Relaxed surfaces of BrGdO (P-6m2)

Miller indices refer to the conventional cell with roughly a = 3.8 Å, c = 4.8 Å. A slab's termination, or an adsorbate's site, needn't be the most stable one. Unless it was free, the lattice is the bulk crystal's, which may come from another functional.

A (0001) slab (6 Br, 6 Gd and 6 O atoms), relaxed in r2SCAN:
18
Lattice="3.8207 0 0 0 6.6176 0 0 0 29.8173" pbc="T T F"
Br 1.91 3.132 7.766
Gd 0 4.403 9.646
O 1.91 5.669 9.743
O 0 2.249 10.158
Gd 1.91 1.19 10.361
Br 0 6.554 12.445
Br 1.91 3.347 12.565
Gd 1.91 1.096 14.909
O 0 2.159 14.909
Gd 0 4.374 14.909
O 1.91 5.522 14.909
Br 1.91 3.347 17.253
Br 0 6.554 17.372
Gd 1.91 1.19 19.457
O 0 2.249 19.659
O 1.91 5.669 20.074
Gd 0 4.403 20.172
Br 1.91 3.132 22.051

A (11-21) slab (16 Br, 16 Gd and 16 O atoms), relaxed in r2SCAN with the first 22 atoms held:
48
Lattice="6.6176 0 0 0 10.3307 0 0 0 29.6191" pbc="T T F"
Gd 2.206 3.642 12.147
O 4.412 3.642 12.147
O 1.103 8.808 12.147
Gd 5.515 8.808 12.147
Br 0 1.413 13.035
Br 3.309 6.578 13.035
O 1.103 4.349 13.922
Gd 5.515 4.349 13.922
Gd 2.206 9.514 13.922
O 4.412 9.514 13.922
Br 3.309 2.12 14.81
Br 0 7.285 14.81
Gd 2.206 5.055 15.697
O 4.412 5.055 15.697
O 1.103 10.221 15.697
Gd 5.515 10.221 15.697
Br 0 2.826 16.584
Br 3.309 7.991 16.584
Gd 2.206 0.597 17.472
O 4.412 0.597 17.472
O 1.103 5.762 17.472
Gd 5.515 5.762 17.472
Br 2.702 10.053 7.321
Br 5.994 1.261 7.954
Br 3.362 6.447 8.094
Gd 5.026 8.742 8.554
Gd 2.16 2.159 8.806
O 3.729 3.385 9.149
O 0.203 8.689 9.536
Gd 5.388 2.995 10.357
O 1.018 3.064 10.366
Gd 1.956 7.902 10.365
O 4.112 8.586 10.456
Br 3.241 0.921 11.218
Br 6.535 5.846 11.183
Br 3.225 3.557 18.436
Br 6.549 8.483 18.402
O 0.801 0.818 19.163
Gd 5.264 1.501 19.254
O 4.327 6.34 19.253
Gd 2.079 6.409 19.262
O 3.509 0.713 20.081
O 0.42 6.017 20.469
Gd 5.468 7.243 20.813
Gd 1.716 0.661 21.064
Br 0.052 2.956 21.526
Br 2.684 8.142 21.666
Br 6.009 9.681 22.297

A (10-12) slab (12 Br, 12 Gd and 12 O atoms), relaxed in r2SCAN with the first 16 atoms held:
36
Lattice="7.6413 0 0 0 8.1746 0 0 0 26.4276" pbc="T T F"
O 0 0.377 10.948
O 3.821 0.377 10.948
Br 0 5.357 11.595
Br 3.821 5.357 11.595
Gd 0 2.163 12.243
Gd 3.821 2.163 12.243
O 1.91 3.056 12.89
O 5.731 3.056 12.89
Br 1.91 8.036 13.538
Br 5.731 8.036 13.538
Gd 1.91 4.841 14.185
Gd 5.731 4.841 14.185
O 0 5.734 14.833
O 3.821 5.734 14.833
Br 0 2.54 15.48
Br 3.821 2.54 15.48
Br 0 7.607 7.739
Br 3.82 7.607 7.739
Gd 0 4.884 8.787
Gd 3.821 4.884 8.787
Br 1.91 2.552 9.182
Br 5.731 2.552 9.182
O 1.911 5.69 9.226
O 5.731 5.69 9.226
Gd 1.911 7.687 10.312
Gd 5.731 7.687 10.312
O 1.911 7.708 16.549
O 5.732 7.708 16.549
Gd 0.001 6.762 16.877
Gd 3.822 6.762 16.877
Gd 1.91 1.407 17.587
Gd 5.731 1.406 17.587
Br 1.911 4.648 17.977
Br 5.731 4.648 17.977
O 0 0.615 18.232
O 3.821 0.615 18.232

A (11-22) slab (14 Br, 14 Gd and 14 O atoms), relaxed in r2SCAN:
42
Lattice="6.6176 0 0 0 12.2685 0 0 0 24.3873" pbc="T T F"
Br 2.84 5.534 7.139
Br 2.841 11.668 7.139
Gd 2.408 2.107 7.848
O 4.302 2.782 7.841
Gd 2.408 8.241 7.848
O 4.302 8.916 7.841
Br 6.536 0.222 9.129
O 1.174 3.379 9.102
Br 6.536 6.356 9.129
O 1.174 9.513 9.102
Gd 5.605 3.051 9.433
Gd 5.605 9.185 9.433
Gd 2.309 4.838 10.31
Gd 2.309 10.972 10.31
Br 3.301 1.445 10.602
Br 3.301 7.579 10.602
O 4.437 4.468 10.701
O 4.437 10.603 10.701
Br 0.001 2.38 12.194
O 1.299 5.447 12.194
Gd 5.671 5.447 12.194
Br 0.001 8.514 12.194
O 1.299 11.581 12.194
Gd 5.671 11.581 12.194
O 4.437 0.291 13.686
O 4.437 6.425 13.686
Br 3.301 3.315 13.785
Br 3.301 9.449 13.785
Gd 2.309 6.056 14.077
Gd 2.309 12.19 14.077
Gd 5.605 1.708 14.954
Gd 5.605 7.843 14.954
O 1.174 1.381 15.285
Br 6.536 4.537 15.258
O 1.174 7.515 15.285
Br 6.536 10.672 15.258
O 4.302 1.978 16.546
Gd 2.408 2.653 16.539
O 4.302 8.112 16.546
Gd 2.408 8.787 16.539
Br 2.84 5.36 17.248
Br 2.841 11.494 17.248
